Relaxed structures: Fm-3m Pt(100) on Pnma BeAl2O4(100)

10 cells of Pt(100) on 3 of BeAl2O4(100), with [011] along [010]; the film is strained by −1.9% and −4.8% in the plane and +4.7% along its normal. The learned potential PET-MAD placed the film on the substrate, for up to three pairs of terminations. DFT then relaxed up to 6 Å on each side of the interface, with the rest of the substrate held and the rest of the film rigid, and the same atoms of each slab alone.

The interface (Al48Be24O96Pt60), relaxed in r2SCAN+rVV10:
228
Lattice="0 5.4603 0 -13.2439 0 0 0 0 43.2" pbc="T T F"
O -9.936 0.085 6.67
O -5.521 0.085 6.67
O -1.106 0.085 6.67
O -9.937 2.645 6.671
O -5.522 2.645 6.671
O -1.108 2.645 6.671
Al -10.753 4.096 6.686
Al -6.339 4.096 6.686
Al -1.924 4.096 6.686
Be -10.69 1.365 7.241
Be -6.275 1.365 7.241
Be -1.861 1.365 7.241
O -12.19 1.364 7.507
O -7.775 1.364 7.507
O -3.361 1.364 7.507
O -12.177 4.095 7.607
O -7.763 4.095 7.607
O -3.348 4.095 7.607
Al -13.2 0.066 8.218
Al -8.785 0.066 8.218
Al -4.371 0.066 8.218
Al -13.2 2.663 8.217
Al -8.785 2.663 8.217
Al -4.37 2.663 8.217
O -9.928 1.365 8.876
O -5.514 1.365 8.876
O -1.099 1.365 8.876
O -9.787 4.095 9.026
O -5.372 4.095 9.026
O -0.958 4.095 9.026
Be -11.326 4.094 9.249
Be -6.912 4.094 9.249
Be -2.497 4.094 9.249
O -12.111 2.83 9.806
O -7.696 2.83 9.806
O -3.281 2.83 9.806
O -12.111 5.359 9.806
O -7.696 5.359 9.806
O -3.281 5.359 9.806
Al -11.047 1.364 10.355
Al -6.632 1.364 10.355
Al -2.217 1.364 10.355
Al -8.855 4.095 10.798
Al -4.44 4.095 10.798
Al -0.026 4.095 10.798
O -9.904 0.083 11.393
O -5.489 0.083 11.393
O -1.075 0.083 11.393
O -9.904 2.647 11.393
O -5.489 2.647 11.393
O -1.075 2.647 11.393
O -11.977 1.365 12.078
Be -9.121 1.365 12.054
O -7.562 1.365 12.078
Be -4.706 1.365 12.054
O -3.148 1.365 12.078
Be -0.291 1.365 12.054
O -12.177 4.095 12.296
O -7.763 4.095 12.296
O -3.348 4.095 12.296
Al -11.037 0 12.925
Al -6.622 0 12.925
Al -2.207 0 12.925
Al -11.037 2.73 12.925
Al -6.622 2.73 12.925
Al -2.207 2.73 12.925
O -9.896 1.365 13.554
O -5.481 1.365 13.554
O -1.067 1.365 13.554
Be -12.953 4.095 13.796
O -10.096 4.095 13.772
Be -8.538 4.095 13.796
O -5.681 4.095 13.772
Be -4.123 4.095 13.796
O -1.267 4.095 13.772
O -12.169 2.813 14.457
O -7.755 2.813 14.457
O -3.34 2.813 14.457
O -12.169 5.377 14.457
O -7.755 5.377 14.457
O -3.34 5.377 14.457
Al -13.222 1.365 15.058
Al -8.807 1.365 15.058
Al -4.392 1.365 15.058
Al -11.014 4.095 15.481
Al -6.6 4.095 15.481
Al -2.185 4.095 15.481
O -9.962 0.083 16.082
O -5.547 0.083 16.082
O -1.133 0.083 16.082
O -9.962 2.647 16.082
O -5.547 2.647 16.082
O -1.133 2.647 16.082
Be -10.745 1.365 16.743
Be -6.331 1.365 16.743
Be -1.916 1.365 16.743
O -12.303 1.365 16.766
O -7.889 1.365 16.766
O -3.474 1.365 16.766
O -12.103 4.095 16.984
O -7.688 4.095 16.984
O -3.274 4.095 16.984
Al -8.829 0 17.613
Al -4.415 0 17.613
Al 0 0 17.613
Al -8.829 2.73 17.613
Al -4.415 2.73 17.613
Al 0 2.73 17.613
O -9.97 1.365 18.243
O -5.555 1.365 18.243
O -1.141 1.365 18.243
Be -11.328 4.095 18.485
O -9.77 4.095 18.461
Be -6.913 4.095 18.485
O -5.355 4.095 18.461
Be -2.499 4.095 18.485
O -0.941 4.095 18.461
O -12.111 2.813 19.145
O -7.697 2.813 19.145
O -3.282 2.813 19.145
O -12.111 5.377 19.145
O -7.697 5.377 19.145
O -3.282 5.377 19.145
Al -2.233 1.365 19.725
Al -11.055 1.369 19.756
Al -6.649 1.368 19.757
Al -8.843 4.107 20.197
Al -4.447 4.097 20.174
Al -0.013 4.1 20.169
O -1.069 0.095 20.709
O -1.067 2.641 20.714
O -9.893 0.106 20.773
O -5.501 0.095 20.757
O -5.497 2.642 20.76
O -9.892 2.656 20.775
Be -0.286 1.367 21.346
Be -9.113 1.38 21.395
Be -4.71 1.367 21.36
O -3.161 1.356 21.434
O -11.974 1.38 21.479
O -7.557 1.373 21.517
O -12.163 4.117 21.706
O -7.755 4.105 21.748
O -3.357 4.089 21.676
Al -2.184 2.766 22.247
Al -2.187 5.413 22.243
Al -11.018 2.788 22.339
Al -11.02 5.446 22.345
Al -6.578 2.776 22.351
Al -6.576 5.424 22.35
O -1.136 1.358 22.82
O -9.952 1.386 22.941
O -5.493 1.362 22.937
O -1.226 4.097 22.995
O -10.059 4.118 23.125
O -5.594 4.096 23.1
Be -12.977 4.123 23.205
Be -8.529 4.117 23.29
Be -4.071 4.066 23.257
O -12.318 0.012 23.839
O -3.282 2.728 23.813
O -12.305 2.784 23.83
O -3.298 5.384 23.843
O -7.775 2.793 23.904
O -7.776 5.452 23.897
Al -4.284 1.337 24.203
Al -0.147 1.411 24.232
Al -8.797 1.393 24.253
Pt -2.094 2.403 25.736
Pt -2.175 5.101 25.747
Pt -12.206 0.067 25.996
Pt -12.207 2.869 25.975
Pt -7.207 2.892 26.046
Pt -7.209 0.11 26.052
Pt -9.849 1.562 26.405
Pt -9.763 4.28 26.372
Pt -4.756 1.641 26.502
Pt -4.7 4.364 26.504
Pt -0.731 1.771 27.86
Pt -0.748 4.501 27.855
Pt -3.19 0.36 28.318
Pt -3.183 3.085 28.339
Pt -11.471 0.311 28.427
Pt -6.068 0.28 28.426
Pt -11.459 3.05 28.414
Pt -6.061 3.031 28.419
Pt -8.713 0.243 28.452
Pt -8.703 2.981 28.457
Pt -12.726 1.686 30.393
Pt -7.368 1.656 30.43
Pt -4.679 1.658 30.41
Pt -2.047 1.711 30.358
Pt -12.731 4.411 30.411
Pt -4.684 4.391 30.416
Pt -2.047 4.444 30.374
Pt -10.066 1.646 30.458
Pt -10.068 4.377 30.456
Pt -7.372 4.387 30.466
Pt -11.342 0.299 32.476
Pt -8.693 0.299 32.476
Pt -6.045 0.299 32.476
Pt -3.396 0.299 32.476
Pt -0.747 0.299 32.476
Pt -11.342 3.029 32.476
Pt -8.693 3.029 32.476
Pt -6.045 3.029 32.476
Pt -3.396 3.029 32.476
Pt -0.747 3.029 32.476
Pt -12.668 1.664 34.53
Pt -10.019 1.664 34.53
Pt -7.371 1.664 34.53
Pt -4.722 1.664 34.53
Pt -2.073 1.664 34.53
Pt -12.668 4.394 34.53
Pt -10.019 4.394 34.53
Pt -7.371 4.394 34.53
Pt -4.722 4.394 34.53
Pt -2.073 4.394 34.53
Pt -11.344 0.3 36.538
Pt -8.695 0.3 36.538
Pt -6.046 0.3 36.538
Pt -3.397 0.3 36.538
Pt -0.748 0.3 36.538
Pt -11.344 3.031 36.538
Pt -8.695 3.031 36.538
Pt -6.046 3.031 36.538
Pt -3.397 3.031 36.538
Pt -0.748 3.031 36.538

The strained slab of Fm-3m Pt(100) alone (Pt60), relaxed in r2SCAN+rVV10:
60
Lattice="0 5.4603 0 -13.2439 0 0 0 0 24" pbc="T T F"
Pt -12.672 0.337 6.766
Pt -12.672 3.067 6.766
Pt -10.253 1.701 7.047
Pt -1.847 1.701 7.046
Pt -10.253 4.431 7.046
Pt -1.847 4.431 7.046
Pt -7.422 1.699 7.057
Pt -4.679 1.699 7.056
Pt -7.422 4.429 7.057
Pt -4.679 4.429 7.056
Pt -8.736 0.334 9.029
Pt -6.051 0.333 9.037
Pt -3.366 0.334 9.029
Pt -8.736 3.064 9.029
Pt -6.051 3.063 9.037
Pt -3.366 3.064 9.029
Pt -11.369 0.337 9.15
Pt -0.734 0.337 9.15
Pt -11.369 3.067 9.15
Pt -0.734 3.067 9.15
Pt -9.997 1.697 11.14
Pt -7.365 1.696 11.092
Pt -4.739 1.696 11.092
Pt -2.107 1.697 11.14
Pt -9.997 4.427 11.14
Pt -7.365 4.426 11.092
Pt -4.739 4.426 11.092
Pt -2.107 4.427 11.14
Pt -12.674 1.699 11.162
Pt -12.674 4.429 11.162
Pt -11.35 0.33 13.176
Pt -8.701 0.33 13.176
Pt -6.052 0.33 13.176
Pt -3.403 0.33 13.176
Pt -0.755 0.33 13.176
Pt -11.35 3.06 13.176
Pt -8.701 3.06 13.176
Pt -6.052 3.06 13.176
Pt -3.403 3.06 13.176
Pt -0.755 3.06 13.176
Pt -12.676 1.694 15.229
Pt -10.027 1.694 15.229
Pt -7.378 1.694 15.229
Pt -4.729 1.694 15.229
Pt -2.08 1.694 15.229
Pt -12.676 4.424 15.229
Pt -10.027 4.424 15.229
Pt -7.378 4.424 15.229
Pt -4.729 4.424 15.229
Pt -2.08 4.424 15.229
Pt -11.351 0.331 17.237
Pt -8.702 0.331 17.237
Pt -6.053 0.331 17.237
Pt -3.405 0.331 17.237
Pt -0.756 0.331 17.237
Pt -11.351 3.061 17.237
Pt -8.702 3.061 17.237
Pt -6.053 3.061 17.237
Pt -3.405 3.061 17.237
Pt -0.756 3.061 17.237
